Relaxed structures from a DFT study of these cases:
- Mo(C6H6)2 adsorbed on a full inhibitor layer of (dimethylamino)trimethylsilane (bound by SiMe3(NMe2) + H* → SiC3H9* + C2H7N; 2.7 per nm²) on amorphous Al2O3 with 7.2 OH per nm²
- Mo(C6H6)2 adsorbed on a full inhibitor layer of (dimethylamino)trimethylsilane (bound by SiMe3(NMe2) + H* → SiC3H9* + C2H7N; 2.7 per nm²), less one molecule per cell, on amorphous Al2O3 with 7.2 OH per nm²
- the reaction Mo(C6H6)2 → Mo(C6H6)* + C6H6 at a full inhibitor layer of (dimethylamino)trimethylsilane (bound by SiMe3(NMe2) + H* → SiC3H9* + C2H7N; 2.7 per nm²), less one molecule per cell, on amorphous Al2O3 with 7.2 OH per nm²

They can include metastable forms and reference structures, such as a clean host or a free molecule. Learned potentials proposed many of the starting structures, and made any amorphous part.

A slab (Al36C12H36MoO61Si2), relaxed in r2SCAN+rVV10 with the first 52 atoms held:
148
Lattice="10.3634 0 0 -0.0736 10.699 0 0 0 30" pbc="T T F"
H 0.559 4.656 6
H 9.607 0.713 6.199
H 5.632 10.403 6.731
O 0.467 5.129 6.829
O 9.748 10.666 6.761
H 9.216 6.821 7.071
O 5.081 10.394 7.52
H 5.85 3.325 7.611
H 1.074 0.032 7.696
O 8.667 6.339 7.703
O 9.895 2.857 7.856
O 7.309 9.059 7.923
O 7.394 1.112 8.008
O 5.21 2.731 8.013
O 2.407 3.369 8.13
Al 9.449 4.684 8.081
Al 1.776 5.05 8.104
O 2.843 6.349 8.106
Al 8.641 10.293 8.097
O 1.708 0.529 8.281
Al 1.059 2.227 8.485
Al 5.694 1.061 8.626
O 7.882 4.029 8.639
O 9.609 8.793 8.656
Al 8.473 2.212 8.85
Al 5.698 9.097 8.78
Al 8.071 7.672 8.858
O 3.776 9.044 9.201
Al 3.864 3.176 9.336
O 0.419 4.942 9.326
O 9.387 0.712 9.424
Al 3.141 7.388 9.432
O 4.031 1.361 9.509
O 6.329 7.542 9.528
Al 2.936 10.63 9.5
O 5.972 10.427 9.972
Al 6.879 4.149 10.114
O 0.801 2.328 10.245
O 5.134 4.168 10.174
Al 10.305 8.272 10.16
O 1.593 7.613 10.329
O 9.011 7.104 10.36
O 7.605 2.534 10.503
O 2.728 4.054 10.619
Al 0.226 0.58 10.739
O 4.096 6.629 10.674
Al 0.954 4.024 10.781
O 1.936 10.629 10.955
O 7.274 5.504 11.122
Al 5.875 6.843 11.183
O 9.971 9.604 11.252
Al 4.009 4.947 11.604
Al 5.886 10.124 11.647
Al 8.893 5.928 11.7
O 10.066 4.553 11.954
Al 8.009 1.811 12.091
Al 1.992 7.275 12.077
O 9.733 1.316 12.204
O 6.368 8.45 12.197
O 4.388 10.53 12.526
O 6.898 0.537 12.582
O 2.476 5.649 12.565
O 5.234 5.974 12.618
O 0.279 7.435 12.657
Al 2.546 10.399 12.689
O 4.487 3.602 12.813
Al 10.101 9.142 12.901
O 2.75 8.528 13.067
O 7.6 3.116 13.17
O 2.301 1.441 13.298
O 8.623 5.935 13.504
O 0.89 10.242 13.525
Al 0.376 1.23 13.72
Al 3.502 2.549 13.801
Al 6.011 3.333 13.808
Al 9.703 4.346 13.824
Al 7.075 8.52 13.873
O 8.825 8.615 13.959
Al 5.331 0.203 14.082
Al 2.257 5.388 14.296
Al 5.142 6.152 14.32
O 0.224 2.894 14.361
Al 9.95 7.049 14.433
O 5.054 1.899 14.489
O 0.557 5.532 14.536
O 2.582 3.713 14.813
O 6.498 7.154 14.802
O 6.625 9.99 14.812
H 1.623 3.338 14.86
O 6.033 4.723 14.925
O 3.494 6.553 14.873
Al 2.854 8.343 14.931
O 9.432 0.848 14.956
O 3.842 9.972 14.963
Al 7.648 5.627 15.089
O 0.983 8.068 15.152
O 8.644 4.161 15.336
Al 8.044 10.67 15.714
Al 9.251 2.524 15.783
O 8.861 6.757 15.932
H 3.788 10.257 15.924
H 0.751 8.459 16.005
O 7.635 1.607 16.334
H 8.554 7.595 16.326
O 3.011 8.378 16.744
H 4.809 1.32 16.778
O 8.53 9.488 16.882
H 7.039 1.804 17.063
H 0.603 5.689 17.116
H 2.799 7.528 17.147
O 10.194 2.628 17.22
H 5.876 9.799 17.257
H 0.977 10.248 17.408
H 2.045 4.776 17.624
C 4.676 0.821 17.733
C 1.062 5.139 17.942
H 0.943 8.477 17.892
C 5.272 10.286 18.013
H 8.174 4.899 18.092
C 0.694 9.503 18.188
Mo 3.11 9.988 18.274
H 3.238 2.297 18.449
Si 10.33 3.693 18.443
Si 9.173 9.525 18.401
C 3.773 1.386 18.689
H 9.172 7.079 18.718
H 8.999 1.222 18.848
H 1.211 5.823 18.784
C 8.623 4.322 18.905
H 7.961 3.482 19.134
C 5.034 9.621 19.245
H 1.183 9.788 19.164
H 7.672 7.779 19.327
C 8.751 7.93 19.256
C 8.689 0.309 19.358
H 5.481 8.655 19.443
H 7.604 0.316 19.479
H 1.133 1.873 19.615
H 8.647 4.963 19.79
C 3.581 0.751 19.94
C 0.722 2.836 19.926
C 4.152 10.211 20.198
H 9.154 7.912 20.272
H 9.143 0.313 20.353
H 1.531 3.417 20.376
H 2.898 1.168 20.667
H 10.343 2.644 20.704
H 3.897 9.656 21.094
